Relaxed crystal structures

CsTi4O8 (C2/m), relaxed in r2SCAN:
{"group": "C2/m", "cell": {"a": 4.829, "b": 17.343, "c": 4.829, "beta": 103.56}, "sites": [["Cs", "2a", 0, 0, 0], ["Ti", "8j", 0.2516, 0.189, 0.7487], ["O", "4g", 0, 0.3747, 0], ["O", "4h", 0, 0.1253, 0.5], ["O", "4g", 0, 0.2215, 0], ["O", "4h", 0, 0.2777, 0.5]]}

Cs3Ti5O11 (P21/m), relaxed in r2SCAN:
{"group": "P2_1/m", "cell": {"a": 10.014, "b": 3.932, "c": 15.237, "beta": 107.25}, "sites": [["Cs", "2e", 0.685, 0.25, 0.5675], ["Cs", "2e", 0.5155, 0.75, 0.7212], ["Cs", "2e", 0.6003, 0.25, 0.9362], ["Ti", "2e", 0.9931, 0.25, 0.3588], ["Ti", "2e", 0.0644, 0.25, 0.1755], ["Ti", "2e", 0.0953, 0.25, 0.9836], ["Ti", "2e", 0.1789, 0.25, 0.8035], ["Ti", "2e", 0.2154, 0.25, 0.6014], ["O", "2e", 0.1134, 0.25, 0.4738], ["O", "2e", 0.1518, 0.25, 0.2943], ["O", "2e", 0.2003, 0.25, 0.1101], ["O", "2e", 0.2568, 0.25, 0.9291], ["O", "2e", 0.3189, 0.25, 0.7566], ["O", "2e", 0.3828, 0.25, 0.5886], ["O", "2e", 0.8108, 0.25, 0.3833], ["O", "2e", 0.8806, 0.25, 0.2107], ["O", "2e", 0.9218, 0.25, 0.0304], ["O", "2e", 0.9795, 0.25, 0.8462], ["O", "2e", 0.0421, 0.25, 0.6626]]}

RbTi2O4 (P-1), relaxed in r2SCAN:
{"group": "P-1", "cell": {"a": 5.979, "b": 8.025, "c": 8.298, "alpha": 89.63, "beta": 79.91, "gamma": 89.73}, "sites": [["Rb", "2i", 0.2343, 0.3753, 0.068], ["Rb", "2i", 0.2345, 0.8738, 0.0649], ["Ti", "2i", 0.135, 0.6225, 0.402], ["Ti", "2i", 0.1703, 0.1236, 0.3982], ["Ti", "2i", 0.3275, 0.8788, 0.6172], ["Ti", "2i", 0.3577, 0.3759, 0.6264], ["O", "2i", 0.0555, 0.8746, 0.757], ["O", "2i", 0.0681, 0.3769, 0.7565], ["O", "2i", 0.1388, 0.8755, 0.4293], ["O", "2i", 0.1543, 0.3706, 0.4261], ["O", "2i", 0.359, 0.6218, 0.5646], ["O", "2i", 0.3685, 0.1301, 0.5725], ["O", "2i", 0.4384, 0.1218, 0.2442], ["O", "2i", 0.4406, 0.624, 0.237]]}

Rb5Ti8O18 (Pm), relaxed in r2SCAN:
{"group": "Pm", "cell": {"a": 9.558, "b": 3.874, "c": 12.208, "beta": 105.14}, "sites": [["Rb", "1b", 0.3068, 0.5, 0.4212], ["Rb", "1a", 0.4785, 0, 0.2388], ["Rb", "1b", 0.4366, 0.5, -0.0033], ["Rb", "1b", 0.5174, 0.5, 0.7598], ["Rb", "1a", 0.6782, 0, 0.5783], ["Ti", "1a", -0.0031, 0, 0.3279], ["Ti", "1a", 0.0818, 0, 0.0999], ["Ti", "1a", 0.1505, 0, 0.8662], ["Ti", "1a", 0.2173, 0, 0.6266], ["Ti", "1b", 0.9873, 0.5, 0.674], ["Ti", "1b", 0.901, 0.5, 0.9035], ["Ti", "1b", 0.8262, 0.5, 0.1311], ["Ti", "1b", 0.7686, 0.5, 0.375], ["O", "1a", 0.1136, 0, 0.4701], ["O", "1a", 0.1634, 0, 0.2506], ["O", "1a", 0.2348, 0, 0.0307], ["O", "1a", 0.3115, 0, 0.8191], ["O", "1a", 0.3914, 0, 0.6071], ["O", "1a", 0.8009, 0, 0.358], ["O", "1a", 0.8824, 0, 0.146], ["O", "1a", 0.9511, 0, 0.9239], ["O", "1a", 0.027, 0, 0.6989], ["O", "1b", 0.872, 0.5, 0.5324], ["O", "1b", 0.8227, 0.5, 0.7515], ["O", "1b", 0.7463, 0.5, 0.9714], ["O", "1b", 0.674, 0.5, 0.1876], ["O", "1b", 0.5942, 0.5, 0.3951], ["O", "1b", 0.1843, 0.5, 0.6452], ["O", "1b", 0.102, 0.5, 0.8578], ["O", "1b", 0.0298, 0.5, 0.0769], ["O", "1b", 0.9574, 0.5, 0.3013]]}

Cs3Rb2Ti8O18 (Pm), relaxed in r2SCAN:
{"group": "Pm", "cell": {"a": 9.892, "b": 3.891, "c": 12.318, "beta": 105.41}, "sites": [["Cs", "1b", 0.308, 0.5, 0.424], ["Rb", "1a", 0.4944, 0, 0.2484], ["Cs", "1b", 0.4262, 0.5, 0.0068], ["Rb", "1b", 0.503, 0.5, 0.7653], ["Cs", "1a", 0.665, 0, 0.5873], ["Ti", "1a", 0.9922, 0, 0.3341], ["Ti", "1a", 0.0708, 0, 0.1053], ["Ti", "1a", 0.1347, 0, 0.8724], ["Ti", "1a", 0.2005, 0, 0.6344], ["Ti", "1b", 0.9794, 0.5, 0.6821], ["Ti", "1b", 0.8941, 0.5, 0.9106], ["Ti", "1b", 0.8248, 0.5, 0.137], ["Ti", "1b", 0.7754, 0.5, 0.3825], ["O", "1a", 0.1055, 0, 0.4764], ["O", "1a", 0.1492, 0, 0.2548], ["O", "1a", 0.217, 0, 0.0358], ["O", "1a", 0.2897, 0, 0.8252], ["O", "1a", 0.3715, 0, 0.6215], ["O", "1a", 0.8041, 0, 0.3648], ["O", "1a", 0.8788, 0, 0.1523], ["O", "1a", 0.9431, 0, 0.9304], ["O", "1a", 0.0164, 0, 0.7055], ["O", "1b", 0.8683, 0.5, 0.54], ["O", "1b", 0.8201, 0.5, 0.7599], ["O", "1b", 0.7458, 0.5, 0.9783], ["O", "1b", 0.68, 0.5, 0.1945], ["O", "1b", 0.6036, 0.5, 0.3962], ["O", "1b", 0.1681, 0.5, 0.6523], ["O", "1b", 0.089, 0.5, 0.8641], ["O", "1b", 0.0205, 0.5, 0.0826], ["O", "1b", 0.9536, 0.5, 0.3078]]}

Cs3K2Ti8O18 (Pm), relaxed in r2SCAN:
{"group": "Pm", "cell": {"a": 10.032, "b": 3.844, "c": 12.595, "beta": 100.99}, "sites": [["Cs", "1b", 0.312, 0.5, 0.422], ["K", "1a", 0.5612, 0, 0.2981], ["Cs", "1b", 0.4414, 0.5, 0.0361], ["K", "1b", 0.4182, 0.5, 0.7632], ["Cs", "1a", 0.6652, 0, 0.64], ["Ti", "1a", 0.9865, 0, 0.3425], ["Ti", "1a", 0.0705, 0, 0.1207], ["Ti", "1a", 0.1511, 0, 0.8956], ["Ti", "1a", 0.177, 0, 0.6216], ["Ti", "1b", 0.9898, 0.5, 0.7193], ["Ti", "1b", 0.9014, 0.5, 0.942], ["Ti", "1b", 0.821, 0.5, 0.164], ["Ti", "1b", 0.7998, 0.5, 0.4395], ["O", "1a", 0.1043, 0, 0.4777], ["O", "1a", 0.1399, 0, 0.2649], ["O", "1a", 0.2153, 0, 0.0514], ["O", "1a", 0.3107, 0, 0.862], ["O", "1a", 0.3511, 0, 0.6214], ["O", "1a", 0.8171, 0, 0.4061], ["O", "1a", 0.8782, 0, 0.1794], ["O", "1a", 0.9529, 0, 0.959], ["O", "1a", 0.0385, 0, 0.7335], ["O", "1b", 0.8742, 0.5, 0.5839], ["O", "1b", 0.8374, 0.5, 0.7964], ["O", "1b", 0.7572, 0.5, 1.0112], ["O", "1b", 0.6698, 0.5, 0.2095], ["O", "1b", 0.6262, 0.5, 0.4417], ["O", "1b", 0.1606, 0.5, 0.6566], ["O", "1b", 0.0988, 0.5, 0.8837], ["O", "1b", 0.0205, 0.5, 0.1019], ["O", "1b", 0.9402, 0.5, 0.3286]]}

Cs2Rb3Ti8O18 (Pm), relaxed in r2SCAN:
{"group": "Pm", "cell": {"a": 9.764, "b": 3.887, "c": 12.273, "beta": 105.11}, "sites": [["Rb", "1b", 0.301, 0.5, 0.427], ["Rb", "1a", 0.483, 0, 0.2491], ["Cs", "1b", 0.4375, 0.5, 0.0062], ["Rb", "1b", 0.5091, 0.5, 0.7621], ["Cs", "1a", 0.6691, 0, 0.5858], ["Ti", "1a", 0.9972, 0, 0.3339], ["Ti", "1a", 0.0803, 0, 0.1065], ["Ti", "1a", 0.1427, 0, 0.8708], ["Ti", "1a", 0.2087, 0, 0.6328], ["Ti", "1b", 0.984, 0.5, 0.6789], ["Ti", "1b", 0.9015, 0.5, 0.91], ["Ti", "1b", 0.8316, 0.5, 0.1374], ["Ti", "1b", 0.7725, 0.5, 0.3787], ["O", "1a", 0.1109, 0, 0.4754], ["O", "1a", 0.1614, 0, 0.2565], ["O", "1a", 0.2267, 0, 0.0352], ["O", "1a", 0.299, 0, 0.8213], ["O", "1a", 0.3793, 0, 0.6139], ["O", "1a", 0.8054, 0, 0.3639], ["O", "1a", 0.8859, 0, 0.1531], ["O", "1a", 0.9502, 0, 0.9304], ["O", "1a", 0.0217, 0, 0.7041], ["O", "1b", 0.8719, 0.5, 0.5375], ["O", "1b", 0.8249, 0.5, 0.7597], ["O", "1b", 0.7512, 0.5, 0.9795], ["O", "1b", 0.6847, 0.5, 0.1967], ["O", "1b", 0.5996, 0.5, 0.3958], ["O", "1b", 0.176, 0.5, 0.65], ["O", "1b", 0.0969, 0.5, 0.8631], ["O", "1b", 0.029, 0.5, 0.0837], ["O", "1b", 0.96, 0.5, 0.3081]]}

Cs3Na2Ti8O18 (Pm), relaxed in r2SCAN:
{"group": "Pm", "cell": {"a": 10.023, "b": 3.796, "c": 12.654, "beta": 98.4}, "sites": [["Cs", "1b", 0.312, 0.5, 0.422], ["Na", "1a", 0.6093, 0, 0.3229], ["Cs", "1b", 0.4425, 0.5, 0.0409], ["Na", "1b", 0.3438, 0.5, 0.7603], ["Cs", "1a", 0.6408, 0, 0.6646], ["Ti", "1a", 0.9803, 0, 0.3532], ["Ti", "1a", 0.0606, 0, 0.1287], ["Ti", "1a", 0.1427, 0, 0.9034], ["Ti", "1a", 0.1593, 0, 0.6245], ["Ti", "1b", 0.9717, 0.5, 0.7322], ["Ti", "1b", 0.8902, 0.5, 0.9576], ["Ti", "1b", 0.8074, 0.5, 0.1809], ["Ti", "1b", 0.7926, 0.5, 0.4606], ["O", "1a", 0.1005, 0, 0.4814], ["O", "1a", 0.129, 0, 0.2697], ["O", "1a", 0.2043, 0, 0.0546], ["O", "1a", 0.3012, 0, 0.8628], ["O", "1a", 0.3345, 0, 0.6347], ["O", "1a", 0.8147, 0, 0.4285], ["O", "1a", 0.866, 0, 0.196], ["O", "1a", 0.9437, 0, 0.9726], ["O", "1a", 0.0267, 0, 0.7445], ["O", "1b", 0.8528, 0.5, 0.6041], ["O", "1b", 0.8243, 0.5, 0.8157], ["O", "1b", 0.7473, 0.5, 1.0315], ["O", "1b", 0.653, 0.5, 0.227], ["O", "1b", 0.6177, 0.5, 0.4521], ["O", "1b", 0.1377, 0.5, 0.657], ["O", "1b", 0.0876, 0.5, 0.8903], ["O", "1b", 0.0083, 0.5, 0.1126], ["O", "1b", 0.9267, 0.5, 0.3413]]}

Cs3Na2Ti8O18 (C2/m), relaxed in r2SCAN:
{"group": "C2/m", "cell": {"a": 19.546, "b": 3.779, "c": 12.725, "beta": 99.85}, "sites": [["Cs", "2a", 0, 0, 0], ["Cs", "4i", 0.9232, 0, 0.3817], ["Na", "4i", 0.9361, 0, 0.7287], ["Ti", "4i", 0.2524, 0, 0.3106], ["Ti", "4i", 0.2942, 0, 0.0872], ["Ti", "4i", 0.3364, 0, 0.8656], ["Ti", "4i", 0.3447, 0, 0.5841], ["O", "4i", 0.3148, 0, 0.4399], ["O", "4i", 0.3281, 0, 0.2294], ["O", "4i", 0.3678, 0, 0.0164], ["O", "4i", 0.4172, 0, 0.8269], ["O", "4i", 0.4349, 0, 0.6001], ["O", "4i", 0.1676, 0, 0.3841], ["O", "4i", 0.1927, 0, 0.1507], ["O", "4i", 0.2335, 0, 0.9296], ["O", "4i", 0.2764, 0, 0.7027]]}

Cs3Na2Ti8O18 (Cm), relaxed in r2SCAN:
{"group": "Cm", "cell": {"a": 22.203, "b": 3.863, "c": 11.846, "beta": 116.05}, "sites": [["Cs", "2a", 0, 0, 0], ["Cs", "2a", 0.0493, 0, 0.7413], ["Cs", "2a", 0.1039, 0, 0.4404], ["Na", "2a", 0.1977, 0, 0.2397], ["Na", "2a", 0.9111, 0, 0.1785], ["Ti", "2a", 0.301, 0, 0.0358], ["Ti", "2a", 0.3453, 0, 0.8236], ["Ti", "2a", 0.3812, 0, 0.6022], ["Ti", "2a", 0.4204, 0, 0.3807], ["Ti", "2a", 0.6874, 0, 0.0254], ["Ti", "2a", 0.7289, 0, 0.8044], ["Ti", "2a", 0.7654, 0, 0.5833], ["Ti", "2a", 0.8073, 0, 0.3692], ["O", "2a", 0.21, 0, 0.0313], ["O", "2a", 0.2536, 0, 0.8309], ["O", "2a", 0.2874, 0, 0.617], ["O", "2a", 0.321, 0, 0.4043], ["O", "2a", 0.3569, 0, 0.1967], ["O", "2a", 0.3845, 0, 0.9926], ["O", "2a", 0.4183, 0, 0.7783], ["O", "2a", 0.4518, 0, 0.5647], ["O", "2a", 0.4905, 0, 0.3524], ["O", "2a", 0.6113, 0, 0.0327], ["O", "2a", 0.6583, 0, 0.8395], ["O", "2a", 0.6938, 0, 0.6302], ["O", "2a", 0.7239, 0, 0.4158], ["O", "2a", 0.7465, 0, 0.2087], ["O", "2a", 0.7879, 0, 0.0022], ["O", "2a", 0.8243, 0, 0.7916], ["O", "2a", 0.8567, 0, 0.5749], ["O", "2a", 0.8978, 0, 0.3722]]}

Cs3Na2Ti8O18 (Pm), relaxed in r2SCAN:
{"group": "Pm", "cell": {"a": 10.035, "b": 3.885, "c": 11.733, "beta": 101.95}, "sites": [["Na", "1b", 0.233, 0.5, 0.461], ["Cs", "1a", 0.4829, 0, 0.3412], ["Cs", "1b", 0.4752, 0.5, 1.0336], ["Cs", "1b", 0.5621, 0.5, 0.7342], ["Na", "1a", 0.8082, 0, 0.6225], ["Ti", "1a", 0.0073, 0, 0.3721], ["Ti", "1a", 0.1017, 0, 0.141], ["Ti", "1a", 0.1762, 0, 0.9028], ["Ti", "1a", 0.2478, 0, 0.6603], ["Ti", "1b", 1.0313, 0.5, 0.7129], ["Ti", "1b", 0.9352, 0.5, 0.9447], ["Ti", "1b", 0.854, 0.5, 0.1779], ["Ti", "1b", 0.7918, 0.5, 0.4251], ["O", "1a", 0.1198, 0, 0.5103], ["O", "1a", 0.1718, 0, 0.2956], ["O", "1a", 0.25, 0, 0.0689], ["O", "1a", 0.3262, 0, 0.8392], ["O", "1a", 0.3887, 0, 0.5958], ["O", "1a", 0.8225, 0, 0.4115], ["O", "1a", 0.907, 0, 0.1911], ["O", "1a", 0.9845, 0, 0.9638], ["O", "1a", 0.0584, 0, 0.7347], ["O", "1b", 0.9184, 0.5, 0.5744], ["O", "1b", 0.8675, 0.5, 0.7896], ["O", "1b", 0.7855, 0.5, 1.0161], ["O", "1b", 0.7102, 0.5, 0.2459], ["O", "1b", 0.649, 0.5, 0.488], ["O", "1b", 0.2155, 0.5, 0.6734], ["O", "1b", 0.1302, 0.5, 0.8951], ["O", "1b", 0.0505, 0.5, 0.1197], ["O", "1b", 0.9769, 0.5, 0.3468]]}
